Relaxed structures: P4mm PbTiO3(100) on F-43m CdTe(110)

6 cells of PbTiO3(100) on 3 of CdTe(110), with [001] along [1-1-2]; the film is strained by −3.3% and −3.3% in the plane and +2.7% along its normal. The learned potential PET-MAD placed the film on the substrate, for up to three pairs of terminations. DFT then relaxed up to 6 Å on each side of the interface, with the rest of the substrate held and the rest of the film rigid, and the same atoms of each slab alone.

The interface (30 Cd, 90 O, 30 Pb, 30 Te and 30 Ti atoms), relaxed in r2SCAN+rVV10:
210
Lattice="4.6152 6.5269 0 -9.2304 6.5269 0 0 0 56" pbc="T T F"
Te -4.618 5.041 7.302
Te -0.002 5.041 7.302
Te -4.618 11.568 7.302
Cd -2.311 3.733 8.108
Cd 2.304 3.733 8.108
Cd -2.311 10.26 8.108
Cd -4.616 6.459 9.722
Cd -0.001 6.459 9.722
Cd -4.616 12.986 9.722
Te -6.926 8.105 9.85
Te -2.31 8.105 9.85
Te 2.305 8.106 9.85
Cd -2.308 3.264 12.113
Cd 2.308 3.264 12.113
Te -4.615 4.895 12.113
Te 0 4.895 12.113
Cd -2.308 9.79 12.113
Te -4.615 11.422 12.113
Cd 0 0 14.42
Te -2.308 1.632 14.42
Cd -4.615 6.527 14.42
Cd 0 6.527 14.42
Te -6.923 8.159 14.42
Te -2.308 8.159 14.42
Cd -2.308 3.264 16.728
Cd 2.308 3.264 16.728
Te -4.615 4.895 16.728
Te 0 4.895 16.728
Cd -2.308 9.79 16.728
Te -4.615 11.422 16.728
Cd 0 0 19.035
Te -2.308 1.632 19.035
Cd -4.615 6.527 19.035
Cd 0 6.527 19.035
Te -6.923 8.159 19.035
Te -2.308 8.159 19.035
Cd -2.308 3.264 21.343
Cd 2.308 3.263 21.343
Te -4.615 4.895 21.343
Te 0 4.895 21.343
Cd -2.308 9.79 21.343
Te -4.615 11.422 21.343
Cd 0 0 23.651
Te -2.308 1.632 23.651
Cd -4.615 6.527 23.651
Cd 0 6.527 23.651
Te -6.923 8.159 23.651
Te -2.308 8.159 23.651
Cd -2.295 3.385 25.841
Cd -2.357 9.925 25.814
Cd -6.772 9.835 25.897
Te -4.637 4.907 25.989
Te 0.073 4.86 25.976
Te -4.578 11.597 26.064
Te -2.511 8.172 27.989
Cd 0.047 0.559 28.117
Cd -0.221 6.715 28.088
Te 2.159 8.211 28.051
Te -6.656 8.299 28.22
Cd -4.622 6.351 28.44
O -1.018 6.079 30.327
O -3.894 5.505 30.442
O -0.271 0.56 30.531
O -6.551 4.904 30.56
Ti -1.743 1.899 30.832
O 1.919 3.848 30.846
Ti -2.436 7.325 30.817
O -4.607 10.914 30.805
O -3.423 2.797 30.946
O -0.723 3.346 30.857
Ti -4.867 4.037 30.939
O 1.602 6.556 30.935
O -4.156 8.192 30.87
Ti -5.618 9.454 30.851
Ti 0.517 5.102 30.961
Ti -7.89 6.138 30.973
O -1.424 8.788 31.047
O -6.855 7.613 31.134
Pb 3.222 5.67 32.619
Pb 0.988 2.402 32.687
Pb -5.143 6.84 32.709
O -2.553 6.964 32.711
Pb 0.258 7.87 32.699
Pb -2.948 9.975 32.706
O -1.763 1.625 32.772
O -4.951 4.088 32.77
O 0.313 5.03 32.795
O -8.079 5.938 32.805
O -5.689 9.35 32.8
Pb -2.141 4.537 32.85
O -3.433 2.74 34.708
O -4.184 8.162 34.734
O -1.466 8.742 34.731
O -0.356 0.536 34.827
Ti -1.739 1.829 34.78
O -0.729 3.321 34.787
O 1.926 3.808 34.764
Ti -4.842 4.045 34.82
O -6.53 4.873 34.825
Ti 0.556 5.119 34.832
O -3.773 5.488 34.833
O -1.15 5.954 34.834
Ti -7.914 6.189 34.816
O 1.593 6.58 34.799
Ti -2.508 7.281 34.794
O -6.856 7.645 34.754
Ti -5.603 9.477 34.786
O -4.555 10.92 34.842
O -1.866 1.648 36.776
Pb 0.969 2.508 36.779
O -4.943 3.824 36.776
Pb -2.107 4.684 36.779
O 0.442 4.911 36.776
Pb 3.277 5.771 36.779
O -8.019 5.999 36.776
Pb -5.184 6.859 36.779
O -2.635 7.087 36.776
Pb 0.2 7.947 36.779
O -5.712 9.263 36.776
Pb -2.877 10.123 36.779
O -0.36 0.528 38.776
Ti -1.764 1.854 38.779
O -3.437 2.703 38.776
O -0.673 3.292 38.778
O 1.948 3.791 38.776
Ti -4.841 4.03 38.779
O -6.514 4.879 38.776
Ti 0.544 5.118 38.779
O -3.75 5.467 38.778
O -1.129 5.967 38.776
Ti -7.917 6.205 38.779
O 1.634 6.555 38.778
Ti -2.533 7.293 38.779
O -6.827 7.643 38.778
O -4.206 8.142 38.776
O -1.442 8.731 38.778
Ti -5.61 9.469 38.779
O -4.519 10.906 38.778
O -1.866 1.648 40.778
Pb 0.969 2.508 40.781
O -4.943 3.824 40.778
Pb -2.107 4.684 40.781
O 0.442 4.911 40.778
Pb 3.277 5.771 40.781
O -8.019 5.999 40.778
Pb -5.184 6.859 40.781
O -2.635 7.087 40.778
Pb 0.2 7.947 40.781
O -5.712 9.263 40.778
Pb -2.877 10.123 40.781
O -0.36 0.528 42.777
Ti -1.764 1.854 42.78
O -3.437 2.703 42.777
O -0.673 3.292 42.779
O 1.948 3.791 42.777
Ti -4.841 4.03 42.78
O -6.514 4.879 42.777
Ti 0.544 5.118 42.78
O -3.75 5.467 42.779
O -1.129 5.967 42.777
Ti -7.917 6.205 42.78
O 1.634 6.555 42.779
Ti -2.533 7.293 42.78
O -6.827 7.643 42.779
O -4.206 8.142 42.777
O -1.442 8.731 42.779
Ti -5.61 9.469 42.78
O -4.519 10.906 42.779
Pb 1.002 2.517 44.743
Pb -2.075 4.692 44.743
Pb 3.31 5.78 44.743
Pb -5.152 6.868 44.743
Pb 0.233 7.956 44.743
Pb -2.844 10.132 44.743
O -1.877 1.642 44.761
O -4.954 3.818 44.761
O 0.431 4.905 44.761
O -8.03 5.993 44.761
O -2.646 7.081 44.761
O -5.723 9.257 44.761
O -0.392 0.489 46.783
Ti -1.74 1.86 46.814
O -3.468 2.665 46.783
O -0.695 3.305 46.803
O 1.916 3.752 46.783
Ti -4.817 4.035 46.814
O -6.545 4.84 46.783
Ti 0.568 5.123 46.814
O -3.772 5.481 46.803
O -1.161 5.928 46.783
Ti -7.894 6.211 46.814
O 1.612 6.568 46.803
Ti -2.509 7.299 46.814
O -6.849 7.656 46.803
O -4.238 8.104 46.783
O -1.464 8.744 46.803
Ti -5.586 9.475 46.814
O -4.541 10.92 46.803
O -1.897 1.625 48.705
Pb 1.106 2.637 48.715
O -4.973 3.801 48.705
Pb -1.971 4.813 48.715
O 0.411 4.889 48.705
Pb 3.414 5.901 48.715
O -8.05 5.976 48.705
Pb -5.048 6.989 48.715
O -2.666 7.064 48.705
Pb 0.337 8.077 48.715
O -5.743 9.24 48.705
Pb -2.74 10.252 48.715

The strained slab of P4mm PbTiO3(100) alone (90 O, 30 Pb and 30 Ti atoms), relaxed in r2SCAN+rVV10:
150
Lattice="4.6152 6.5269 0 -9.2304 6.5269 0 0 0 32" pbc="T T F"
O -0.353 0.558 6.991
O -3.43 2.734 6.992
O 1.968 3.84 7.002
O -6.507 4.909 6.988
O -1.11 6.016 7.003
O -4.186 8.191 6.992
Ti -1.741 1.86 7.237
O -0.709 3.318 7.167
Ti -4.819 4.037 7.237
Ti 0.536 5.081 7.248
O -3.785 5.493 7.168
Ti -7.893 6.211 7.237
O 1.585 6.562 7.21
Ti -2.543 7.258 7.248
O -6.862 7.67 7.169
O -1.492 8.738 7.211
Ti -5.616 9.431 7.248
O -4.569 10.914 7.212
Pb 3.266 5.68 8.888
Pb 0.188 7.857 8.887
Pb -2.888 10.034 8.893
Pb 0.958 2.421 9.04
Pb -2.119 4.597 9.038
Pb -5.196 6.771 9.049
O -1.843 1.711 9.081
O -4.922 3.888 9.082
O 0.438 4.937 9.097
O -7.996 6.062 9.082
O -2.643 7.115 9.097
O -5.714 9.286 9.097
O -0.361 0.546 11.099
Ti -1.758 1.847 11.127
O -3.439 2.721 11.099
O -0.711 3.307 11.103
O 1.937 3.797 11.093
Ti -4.835 4.022 11.127
O -6.515 4.898 11.099
Ti 0.563 5.13 11.132
O -3.789 5.484 11.103
O -1.14 5.973 11.093
Ti -7.913 6.199 11.127
O 1.601 6.579 11.117
Ti -2.513 7.306 11.133
O -6.864 7.658 11.102
O -4.217 8.148 11.095
O -1.475 8.754 11.116
Ti -5.59 9.482 11.133
O -4.552 10.93 11.116
O -1.865 1.653 13.089
Pb 0.97 2.513 13.092
O -4.942 3.828 13.089
Pb -2.106 4.688 13.092
O 0.443 4.916 13.089
Pb 3.278 5.776 13.092
O -8.018 6.004 13.089
Pb -5.183 6.864 13.092
O -2.634 7.092 13.089
Pb 0.201 7.952 13.092
O -5.711 9.268 13.089
Pb -2.876 10.128 13.092
O -0.359 0.532 15.089
Ti -1.763 1.859 15.092
O -3.436 2.708 15.089
O -0.672 3.296 15.091
O 1.949 3.796 15.089
Ti -4.84 4.035 15.092
O -6.513 4.884 15.089
Ti 0.545 5.123 15.092
O -3.749 5.472 15.091
O -1.128 5.972 15.089
Ti -7.916 6.21 15.092
O 1.635 6.56 15.091
Ti -2.532 7.298 15.092
O -6.826 7.648 15.091
O -4.205 8.147 15.089
O -1.441 8.736 15.091
Ti -5.609 9.474 15.092
O -4.518 10.911 15.091
O -1.865 1.653 17.091
Pb 0.97 2.513 17.094
O -4.942 3.828 17.091
Pb -2.106 4.688 17.094
O 0.443 4.916 17.091
Pb 3.278 5.776 17.094
O -8.018 6.004 17.091
Pb -5.183 6.864 17.094
O -2.634 7.092 17.091
Pb 0.201 7.952 17.094
O -5.711 9.268 17.091
Pb -2.876 10.128 17.094
O -0.359 0.532 19.09
Ti -1.763 1.859 19.093
O -3.436 2.708 19.09
O -0.672 3.296 19.093
O 1.949 3.796 19.09
Ti -4.84 4.035 19.093
O -6.513 4.884 19.09
Ti 0.545 5.123 19.093
O -3.749 5.472 19.093
O -1.128 5.972 19.09
Ti -7.916 6.21 19.093
O 1.635 6.56 19.093
Ti -2.532 7.298 19.093
O -6.826 7.648 19.093
O -4.205 8.147 19.09
O -1.441 8.736 19.093
Ti -5.609 9.474 19.093
O -4.518 10.911 19.093
O -1.876 1.647 21.075
Pb 1.003 2.522 21.057
O -4.953 3.822 21.075
Pb -2.074 4.697 21.057
O 0.432 4.91 21.075
Pb 3.311 5.785 21.057
O -8.03 5.998 21.075
Pb -5.151 6.873 21.057
O -2.645 7.086 21.075
Pb 0.234 7.961 21.057
O -5.722 9.261 21.075
Pb -2.843 10.137 21.057
O -0.391 0.494 23.096
Ti -1.739 1.865 23.127
O -3.467 2.669 23.096
O -0.694 3.31 23.116
O 1.917 3.757 23.096
Ti -4.816 4.04 23.127
O -6.544 4.845 23.096
Ti 0.569 5.128 23.127
O -3.771 5.486 23.116
O -1.16 5.933 23.096
Ti -7.893 6.216 23.127
O 1.613 6.573 23.116
Ti -2.508 7.304 23.127
O -6.848 7.661 23.116
O -4.237 8.108 23.096
O -1.463 8.749 23.116
Ti -5.585 9.48 23.127
O -4.54 10.925 23.116
O -1.896 1.63 25.018
Pb 1.107 2.642 25.028
O -4.973 3.806 25.018
Pb -1.97 4.818 25.028
O 0.412 4.894 25.018
Pb 3.415 5.906 25.028
O -8.049 5.981 25.018
Pb -5.046 6.994 25.028
O -2.665 7.069 25.018
Pb 0.338 8.081 25.028
O -5.742 9.245 25.018
Pb -2.739 10.257 25.028

The interface (30 Cd, 90 O, 30 Pb, 30 Te and 30 Ti atoms), relaxed in r2SCAN+rVV10:
210
Lattice="4.6152 6.5269 0 -9.2304 6.5269 0 0 0 56" pbc="T T F"
Te -4.618 5.041 6.802
Te -0.002 5.041 6.802
Te -4.618 11.568 6.802
Cd -2.311 3.733 7.609
Cd 2.304 3.733 7.609
Cd -2.311 10.26 7.609
Cd -4.616 6.459 9.223
Cd -0.001 6.459 9.223
Cd -4.616 12.986 9.223
Te -6.926 8.105 9.351
Te -2.31 8.105 9.351
Te 2.305 8.106 9.351
Cd -2.308 3.264 11.613
Cd 2.308 3.264 11.613
Te -4.615 4.895 11.613
Te 0 4.895 11.613
Cd -2.308 9.79 11.613
Te -4.615 11.422 11.613
Cd 0 0 13.921
Te -2.308 1.632 13.921
Cd -4.615 6.527 13.921
Cd 0 6.527 13.921
Te -6.923 8.159 13.921
Te -2.308 8.159 13.921
Cd -2.308 3.264 16.228
Cd 2.308 3.264 16.228
Te -4.615 4.895 16.228
Te 0 4.895 16.228
Cd -2.308 9.79 16.228
Te -4.615 11.422 16.228
Cd 0 0 18.536
Te -2.308 1.632 18.536
Cd -4.615 6.527 18.536
Cd 0 6.527 18.536
Te -6.923 8.159 18.536
Te -2.308 8.159 18.536
Cd -2.308 3.264 20.843
Cd 2.308 3.263 20.843
Te -4.615 4.895 20.843
Te 0 4.895 20.843
Cd -2.308 9.79 20.843
Te -4.615 11.422 20.843
Cd 0 0 23.151
Te -2.308 1.632 23.151
Cd -4.615 6.527 23.151
Cd 0 6.527 23.151
Te -6.923 8.159 23.151
Te -2.308 8.159 23.151
Te -4.627 4.847 25.421
Te -0.009 4.881 25.444
Te -4.604 11.379 25.429
Cd -2.306 3.208 25.507
Cd -6.929 9.76 25.498
Cd -2.305 9.688 25.553
Cd -0.032 0.445 27.216
Cd -4.629 6.972 27.195
Cd -0.006 6.99 27.254
Te -2.313 1.838 27.947
Te -6.949 8.321 27.899
Te -2.337 8.311 27.991
Pb 0.651 3.264 31.117
O -0.055 5.546 31.139
O -8.541 6.637 31.149
Pb -0.139 8.715 31.145
Pb -3.189 10.871 31.137
O -2.395 2.291 31.2
O -5.439 4.454 31.155
Pb -2.431 5.446 31.153
Pb 2.92 6.531 31.177
Pb -5.551 7.613 31.181
O -3.175 7.723 31.18
O -6.224 9.897 31.176
Ti -8.379 6.852 33.045
O -0.855 1.185 33.096
Ti -2.227 2.51 33.075
O -3.995 3.271 33.108
O -1.253 4.018 33.062
O 1.399 4.365 33.084
Ti -5.298 4.668 33.066
O -7.023 5.502 33.072
Ti 0.088 5.757 33.053
O -4.236 6.113 33.077
O -1.612 6.63 33.071
O 1.165 7.187 33.072
Ti -2.997 7.947 33.061
O -7.332 8.304 33.059
O -4.735 8.755 33.113
O -2.002 9.438 33.053
Ti -6.074 10.115 33.068
O -5.063 11.599 33.069
O -2.381 2.305 35.118
Pb 0.548 3.122 35.129
O -5.458 4.477 35.111
Pb -2.524 5.306 35.123
O -0.065 5.566 35.108
Pb 2.86 6.391 35.125
O -8.522 6.653 35.111
Pb -5.609 7.477 35.13
O -3.139 7.742 35.114
Pb -0.227 8.557 35.135
O -6.232 9.919 35.115
Pb -3.296 10.746 35.123
O -0.86 1.181 37.093
Ti -2.219 2.476 37.096
O -3.937 3.357 37.093
O -1.227 3.983 37.095
O 1.447 4.445 37.093
Ti -5.295 4.652 37.096
O -7.014 5.533 37.093
Ti 0.089 5.739 37.096
O -4.304 6.159 37.095
O -1.63 6.621 37.093
Ti -8.372 6.827 37.096
O 1.081 7.247 37.095
Ti -2.988 7.915 37.096
O -7.381 8.334 37.095
O -4.707 8.796 37.093
O -1.996 9.422 37.095
Ti -6.065 10.091 37.096
O -5.073 11.598 37.095
O -2.379 2.311 39.095
Pb 0.563 3.095 39.097
O -5.456 4.487 39.095
Pb -2.513 5.271 39.097
O -0.072 5.574 39.095
Pb 2.871 6.359 39.097
O -8.533 6.662 39.095
Pb -5.59 7.446 39.097
O -3.148 7.75 39.095
Pb -0.206 8.534 39.097
O -6.225 9.926 39.095
Pb -3.283 10.71 39.097
O -0.86 1.181 41.094
Ti -2.219 2.476 41.097
O -3.937 3.357 41.094
O -1.227 3.983 41.096
O 1.447 4.445 41.094
Ti -5.295 4.652 41.097
O -7.014 5.533 41.094
Ti 0.089 5.739 41.097
O -4.304 6.159 41.096
O -1.63 6.621 41.094
Ti -8.372 6.827 41.097
O 1.081 7.247 41.096
Ti -2.988 7.915 41.097
O -7.381 8.334 41.096
O -4.707 8.796 41.094
O -1.996 9.422 41.096
Ti -6.065 10.091 41.097
O -5.073 11.598 41.096
O -2.379 2.311 43.096
Pb 0.563 3.095 43.099
O -5.456 4.487 43.096
Pb -2.513 5.271 43.099
O -0.072 5.574 43.096
Pb 2.871 6.359 43.099
O -8.533 6.662 43.096
Pb -5.59 7.446 43.099
O -3.148 7.75 43.096
Pb -0.206 8.534 43.099
O -6.225 9.926 43.096
Pb -3.283 10.71 43.099
O -0.856 1.176 45.082
Ti -2.221 2.484 45.053
O -3.933 3.351 45.082
O -1.208 3.956 45.074
O 1.451 4.439 45.082
Ti -5.298 4.66 45.053
O -7.01 5.527 45.082
Ti 0.086 5.748 45.053
O -4.285 6.132 45.074
O -1.626 6.615 45.082
Ti -8.375 6.835 45.053
O 1.1 7.22 45.074
Ti -2.99 7.923 45.053
O -7.362 8.308 45.074
O -4.702 8.79 45.082
O -1.977 9.395 45.074
Ti -6.067 10.099 45.053
O -5.054 11.571 45.074
O -2.35 2.331 47.087
O -5.426 4.507 47.087
O -0.042 5.594 47.087
O -8.503 6.682 47.087
O -3.119 7.77 47.087
O -6.196 9.946 47.087
Pb 0.5 3.062 47.205
Pb -2.577 5.238 47.205
Pb 2.808 6.326 47.205
Pb -5.654 7.413 47.205
Pb -0.269 8.501 47.205
Pb -3.346 10.677 47.205
Ti -2.23 2.48 48.935
Ti -5.307 4.655 48.935
Ti 0.078 5.743 48.935
Ti -8.383 6.831 48.935
Ti -2.999 7.919 48.935
Ti -6.076 10.094 48.935
O -1.203 3.957 48.991
O -4.28 6.133 48.991
O 1.104 7.221 48.991
O -7.357 8.309 48.991
O -1.973 9.396 48.991
O -5.05 11.572 48.991
O -0.831 1.215 49.196
O -3.908 3.391 49.196
O 1.476 4.479 49.196
O -6.985 5.567 49.196
O -1.601 6.655 49.196
O -4.677 8.83 49.196

The strained slab of P4mm PbTiO3(100) alone (90 O, 30 Pb and 30 Ti atoms), relaxed in r2SCAN+rVV10:
150
Lattice="4.6152 6.5269 0 -9.2304 6.5269 0 0 0 32" pbc="T T F"
O -2.385 2.284 6.988
Pb 0.632 3.275 6.978
O -5.462 4.46 6.988
Pb -2.445 5.45 6.977
O -0.078 5.547 6.988
Pb 2.94 6.538 6.978
O -8.539 6.636 6.988
Pb -5.521 7.626 6.978
O -3.154 7.723 6.988
Pb -0.137 8.714 6.977
O -6.231 9.899 6.988
Pb -3.214 10.889 6.978
O -0.887 1.139 8.912
Ti -2.228 2.5 8.882
O -3.964 3.315 8.912
O -1.201 3.968 8.886
O 1.42 4.402 8.912
Ti -5.305 4.676 8.882
O -7.041 5.49 8.912
Ti 0.079 5.764 8.882
O -4.278 6.144 8.886
O -1.656 6.578 8.912
Ti -8.382 6.851 8.882
O 1.106 7.231 8.886
Ti -2.998 7.939 8.882
O -7.355 8.319 8.886
O -4.733 8.754 8.912
O -1.97 9.407 8.886
Ti -6.074 10.115 8.882
O -5.047 11.583 8.886
O -2.38 2.302 10.935
O -5.457 4.478 10.935
O -0.073 5.566 10.935
O -8.534 6.653 10.935
O -3.15 7.741 10.935
O -6.226 9.917 10.935
Pb 0.546 3.126 10.953
Pb -2.53 5.301 10.953
Pb 2.854 6.389 10.953
Pb -5.607 7.477 10.953
Pb -0.223 8.565 10.953
Pb -3.3 10.741 10.953
O -0.863 1.182 12.915
Ti -2.221 2.476 12.918
O -3.94 3.358 12.915
O -1.229 3.984 12.917
O 1.445 4.445 12.915
Ti -5.298 4.652 12.918
O -7.016 5.533 12.915
Ti 0.087 5.74 12.918
O -4.306 6.159 12.917
O -1.632 6.621 12.915
Ti -8.374 6.828 12.918
O 1.078 7.247 12.917
Ti -2.99 7.915 12.918
O -7.383 8.335 12.917
O -4.709 8.797 12.915
O -1.999 9.423 12.917
Ti -6.067 10.091 12.918
O -5.075 11.598 12.917
O -2.381 2.311 14.917
Pb 0.561 3.096 14.919
O -5.458 4.487 14.917
Pb -2.516 5.271 14.919
O -0.074 5.575 14.917
Pb 2.869 6.359 14.919
O -8.535 6.663 14.917
Pb -5.592 7.447 14.919
O -3.151 7.75 14.917
Pb -0.208 8.535 14.919
O -6.227 9.926 14.917
Pb -3.285 10.71 14.919
O -0.863 1.182 16.916
Ti -2.221 2.476 16.919
O -3.94 3.358 16.916
O -1.229 3.984 16.918
O 1.445 4.445 16.916
Ti -5.298 4.652 16.919
O -7.016 5.533 16.916
Ti 0.087 5.74 16.919
O -4.306 6.159 16.918
O -1.632 6.621 16.916
Ti -8.374 6.828 16.919
O 1.078 7.247 16.918
Ti -2.99 7.915 16.919
O -7.383 8.335 16.918
O -4.709 8.797 16.916
O -1.999 9.423 16.918
Ti -6.067 10.091 16.919
O -5.075 11.598 16.918
O -2.381 2.311 18.918
Pb 0.561 3.096 18.921
O -5.458 4.487 18.918
Pb -2.516 5.271 18.921
O -0.074 5.575 18.918
Pb 2.869 6.359 18.921
O -8.535 6.663 18.918
Pb -5.592 7.447 18.921
O -3.151 7.75 18.918
Pb -0.208 8.535 18.921
O -6.227 9.926 18.918
Pb -3.285 10.71 18.921
O -0.859 1.176 20.904
Ti -2.223 2.485 20.875
O -3.935 3.352 20.904
O -1.21 3.957 20.896
O 1.449 4.439 20.904
Ti -5.3 4.66 20.875
O -7.012 5.527 20.904
Ti 0.084 5.748 20.875
O -4.287 6.132 20.896
O -1.628 6.615 20.904
Ti -8.377 6.836 20.875
O 1.098 7.22 20.896
Ti -2.992 7.924 20.875
O -7.364 8.308 20.896
O -4.705 8.791 20.904
O -1.979 9.396 20.896
Ti -6.069 10.099 20.875
O -5.056 11.572 20.896
O -2.352 2.331 22.909
O -5.429 4.507 22.909
O -0.044 5.595 22.909
O -8.505 6.683 22.909
O -3.121 7.771 22.909
O -6.198 9.946 22.909
Pb 0.498 3.062 23.027
Pb -2.579 5.238 23.027
Pb 2.805 6.326 23.027
Pb -5.656 7.414 23.027
Pb -0.271 8.502 23.027
Pb -3.348 10.677 23.027
Ti -2.232 2.48 24.757
O -1.206 3.958 24.813
Ti -5.309 4.656 24.757
Ti 0.076 5.744 24.757
O -4.283 6.133 24.813
Ti -8.386 6.831 24.757
O 1.102 7.221 24.813
Ti -3.001 7.919 24.757
O -7.359 8.309 24.813
O -1.975 9.397 24.813
Ti -6.078 10.095 24.757
O -5.052 11.572 24.813
O -0.834 1.216 25.018
O -3.91 3.392 25.018
O 1.474 4.479 25.018
O -6.987 5.567 25.018
O -1.603 6.655 25.018
O -4.68 8.831 25.018
